Relaxed surfaces of LaCoSi (P213)

Miller indices refer to the conventional cell with roughly a = 6.2 Å. A slab's termination, or an adsorbate's site, needn't be the most stable one. Unless it was free, the lattice is the bulk crystal's, which may come from another functional.

A (110) slab (12 Co, 12 La and 12 Si atoms), relaxed in r2SCAN:
36
Lattice="6.1893 0 0 0 8.7531 0 0 0 28.2964" pbc="T T F"
La 1.061 0.18 8.049
Si 4.01 7.816 8.608
La 2.216 5.15 8.781
Co 5.797 6.768 9.246
Si 5.314 4.682 9.437
Co 0.192 2.764 9.611
Co 2.492 8.654 10.008
Si 2.275 2.179 10.065
Co 3.846 3.648 10.705
La 5.156 1.138 10.823
Si 0.919 7.323 10.926
La 4.017 6.581 11.778
La 0.946 4.284 12.229
Si 4.019 3.548 12.96
La 2.111 0.858 13.073
Co 0.505 7.306 13.098
Si 5.222 0.041 13.887
Co 5.611 2.249 13.866
Co 2.516 4.316 14.43
Si 2.128 6.524 14.41
La 5.205 5.707 15.224
Co 3.6 8.011 15.199
Si 0.924 3.017 15.336
La 4.04 2.28 16.068
La 0.923 8.737 16.518
Si 4.014 7.995 17.37
La 2.062 5.426 17.473
Co 0.751 2.917 17.591
Si 5.37 4.386 18.232
Co 5.587 6.664 18.288
Co 3.287 3.801 18.686
Si 2.219 1.883 18.859
Co 2.702 8.55 19.05
La 5.31 1.415 19.516
Si 0.916 7.502 19.688
La 4.155 6.384 20.247

A (210) slab (16 Co, 16 La and 16 Si atoms), relaxed in r2SCAN with the first 22 atoms held:
48
Lattice="6.1893 0 0 0 13.8398 0 0 0 26.2487" pbc="T T F"
Co 2.577 1.616 11.046
Si 0.946 0.114 11.317
La 2.154 7.041 11.32
Si 2.148 3.729 11.626
La 0.941 10.651 11.619
Si 5.243 5.959 11.855
La 4.036 12.877 11.862
La 5.248 2.646 12.161
Si 4.041 9.573 12.164
Co 5.672 8.072 12.435
Co 3.612 4.841 12.893
Co 0.518 13.151 13.356
Co 2.577 9.919 13.814
La 2.154 1.506 14.088
Si 0.946 8.418 14.085
La 0.941 5.115 14.387
Si 2.148 12.033 14.394
Si 5.243 0.423 14.623
La 4.036 7.341 14.63
Si 4.041 4.037 14.931
La 5.248 10.95 14.929
Co 5.672 2.536 15.203
Co 0.6 10.265 8.129
La 2.22 12.291 8.488
Si 0.863 5.48 8.636
Co 2.387 7.062 8.688
La 0.969 2.145 8.954
Si 2.34 9.254 8.972
Si 5.37 11.623 9.112
La 3.933 4.574 9.198
La 5.325 8.231 9.211
Si 4.035 1.296 9.368
Co 5.721 13.742 9.644
Co 3.763 10.477 10.159
Co 0.372 4.654 10.597
Co 3.466 13.337 15.652
Co 0.669 7.515 16.09
Co 2.626 4.25 16.605
Si 0.94 2.856 16.881
La 2.23 9.761 17.038
Si 2.275 6.369 17.137
La 0.838 13.417 17.051
La 4.064 2.007 17.295
Si 5.434 8.738 17.277
Co 5.481 10.93 17.56
Si 3.958 12.512 17.613
La 5.315 5.7 17.761
Co 3.695 7.727 18.12

A (100) slab (8 Co, 8 La and 8 Si atoms), relaxed in r2SCAN:
24
Lattice="6.1893 0 0 0 6.1893 0 0 0 26.9831" pbc="T T F"
Co 3.269 5.849 7.929
La 1.347 0.958 8.031
Si 2.082 4.074 8.389
La 5.223 4.06 9.447
Si 4.141 0.957 9.489
Co 2.574 2.541 9.893
Co 5.725 0.452 10.918
Si 0.949 2.111 11.346
La 2.129 5.289 11.344
La 4.021 2.156 12.56
Si 5.19 5.249 12.561
Co 0.491 3.617 12.915
Co 3.585 5.667 14.068
La 0.926 0.939 14.423
Si 2.095 4.035 14.422
Si 4.044 0.984 15.637
La 5.224 3.995 15.639
Co 2.63 2.643 16.065
Co 5.669 0.553 17.09
Si 1.046 2.137 17.494
La 2.128 5.224 17.536
Si 5.176 5.21 18.594
La 4.442 2.137 18.952
Co 0.174 3.435 19.054

A (111) slab (12 Co, 12 La and 12 Si atoms), relaxed in r2SCAN with the first 12 atoms held:
36
Lattice="8.7531 0 0 4.3765 7.5804 0 0 0 25.6203" pbc="T T F"
La 8.753 5.054 11.393
Si 4.377 2.527 11.698
Co 5.109 0.423 11.849
Co 2.188 2.945 11.849
Co 5.832 4.213 11.849
La 2.188 0.273 12.794
La 7.422 1.758 12.794
La 3.519 5.549 12.794
Si 10.091 3.299 13.883
Si 6.565 4.772 13.883
Si 9.603 7.09 13.883
Co 8.753 5.054 14.227
La 0 0 7.867
Si 8.753 5.054 8.052
Co 8.968 2.873 8.456
Co 6.757 5.957 8.456
Co 10.534 6.33 8.456
La 3.519 0.381 9.089
La 6.663 2.857 9.089
La 2.947 4.342 9.089
Si 9.646 2.025 10.353
Si 5.684 5.795 10.353
Si 10.93 7.341 10.353
Co 0 0 10.518
La 4.377 2.527 14.859
Si 0 0 15.3
Co 6.547 0.351 15.441
Co 1.407 1.735 15.441
Co 5.176 5.495 15.441
La 7.946 2.848 16.46
La 11.066 5.457 16.46
La 7.247 6.855 16.46
Si 5.536 0.836 17.296
Si 2.333 2.368 17.296
Si 5.261 4.376 17.296
Co 4.377 2.527 17.919
